Relaxed crystal structures

Ni3Al (Pm-3m), relaxed in BEEF-vdW:
{"group": "Pm-3m", "cell": {"a": 3.586}, "sites": [["Ni", "3c", 0, 0.5, 0.5], ["Al", "1a", 0, 0, 0]]}

TiNi3 (Pm-3m), relaxed in BEEF-vdW:
{"group": "Pm-3m", "cell": {"a": 3.628}, "sites": [["Ni", "3c", 0, 0.5, 0.5], ["Ti", "1a", 0, 0, 0]]}
